Relaxed surfaces of Hg3Te2Se (Imm2)

Miller indices refer to the conventional cell with roughly a = 4.6 Å, b = 13.8 Å, c = 6.5 Å. A slab's termination, or an adsorbate's site, needn't be the most stable one. Unless it was free, the lattice is the bulk crystal's, which may come from another functional.

A (130) slab (30 Hg, 10 Se and 20 Te atoms), relaxed in r2SCAN+rVV10:
60
Lattice="6.3811 0 0 0 19.2213 0 0 0 30.4324" pbc="T T F"
Hg 0.12 16.078 8.49
Te 1.891 4.96 8.635
Hg 0.127 9.661 8.65
Te 4.669 14.187 8.623
Hg 0.051 3.079 8.655
Te 4.645 7.813 8.679
Te 1.935 17.98 8.686
Se 4.699 1.342 8.901
Se 1.891 11.359 8.879
Hg 3.324 16.086 10.312
Hg 3.312 3.169 10.369
Hg 0.116 6.403 10.377
Hg 0.124 12.831 10.352
Hg 3.246 9.569 10.46
Hg 0.06 19.179 10.514
Se 1.641 7.992 11.97
Te 4.929 11.172 12.035
Te 1.659 14.533 12.005
Se 4.941 17.494 11.979
Te 1.658 1.667 12.088
Te 4.911 4.787 12.064
Hg 3.407 19.119 13.357
Hg 3.152 6.44 13.51
Hg 3.307 12.889 13.547
Hg 0.199 9.503 13.636
Hg 6.372 16.012 13.776
Hg 0.103 3.279 13.88
Se 1.697 4.893 15.232
Te 4.869 7.94 15.209
Te 1.678 11.282 15.223
Se 4.888 14.33 15.2
Te 1.679 17.734 15.179
Te 4.869 1.488 15.254
Hg 3.294 15.943 16.553
Hg 3.181 3.211 16.656
Hg 3.389 9.719 16.796
Hg 0.116 6.334 16.886
Hg 6.343 12.783 16.922
Hg 0.217 0.104 17.075
Te 4.849 17.555 18.345
Te 4.85 4.69 18.427
Te 1.739 8.051 18.397
Te 1.72 14.436 18.369
Se 1.751 1.728 18.453
Se 4.831 11.23 18.463
Hg 3.25 0.043 19.918
Hg 0.055 9.653 19.972
Hg 0.133 3.136 20.121
Hg 3.314 6.391 20.081
Hg 3.306 12.82 20.055
Hg 0.121 16.054 20.064
Se 1.508 17.881 21.532
Se 5.081 7.863 21.553
Te 5.126 1.242 21.747
Te 1.478 5.036 21.809
Hg 3.318 9.561 21.783
Te 1.455 11.409 21.754
Te 5.082 14.262 21.798
Hg 3.241 16.144 21.778
Hg 3.311 3.145 21.943

A (100) slab (15 Hg, 5 Se and 10 Te atoms), relaxed in r2SCAN+rVV10:
30
Lattice="6.3811 0 0 0 13.5923 0 0 0 23.3205" pbc="T T F"
Te 1.684 2.221 6.852
Te 1.684 11.371 6.852
Se 1.763 6.796 7.047
Hg 0.525 4.597 7.677
Hg 0.525 8.995 7.677
Hg 0.304 0 7.802
Hg 3.161 2.195 9.214
Hg 3.161 11.397 9.214
Te 4.753 4.54 9.412
Hg 3.028 6.796 9.378
Te 4.753 9.052 9.412
Se 4.721 0 9.494
Hg 6.328 0 11.66
Te 1.664 2.24 11.66
Hg 0.074 4.565 11.66
Se 1.588 6.796 11.66
Hg 0.074 9.027 11.66
Te 1.664 11.353 11.66
Se 4.721 0 13.826
Te 4.753 4.54 13.909
Hg 3.028 6.796 13.943
Te 4.753 9.052 13.909
Hg 3.161 2.195 14.106
Hg 3.161 11.397 14.106
Hg 0.304 0 15.519
Hg 0.525 4.597 15.644
Hg 0.525 8.995 15.644
Se 1.763 6.796 16.274
Te 1.684 2.221 16.469
Te 1.684 11.371 16.469

A (132) slab (15 Hg, 5 Se and 10 Te atoms), relaxed in r2SCAN+rVV10 with the first 6 atoms held:
30
Lattice="7.8421 0 0 -0.0209 11.082 0 0 0 23.4706" pbc="T T F"
Te 7.805 2.736 11.712
Te 2.586 6.43 11.721
Hg 5.228 7.406 11.651
Se 5.171 10.104 11.741
Hg 7.675 11.008 11.71
Hg 2.65 3.62 11.819
Te 2.541 6.401 6.902
Te 5.138 10.128 6.958
Se 7.733 2.852 7.085
Hg 7.471 0.352 7.754
Hg 2.206 3.803 7.814
Hg 4.925 7.488 7.809
Hg 6.588 3.738 9.302
Hg 1.318 7.232 9.261
Hg 4.022 10.862 9.405
Te 3.992 2.635 9.539
Se 6.581 6.42 9.519
Te 1.292 10.065 9.479
Se 4.019 2.659 13.926
Te 6.547 6.399 13.941
Te 1.317 10.076 13.943
Hg 3.994 11.024 14.037
Hg 6.573 3.564 14.142
Hg 1.389 7.253 14.219
Hg 2.371 3.83 15.564
Hg 7.488 0.22 15.739
Hg 4.777 7.612 15.687
Se 2.597 6.333 16.356
Te 7.815 2.849 16.54
Te 5.032 10.231 16.513
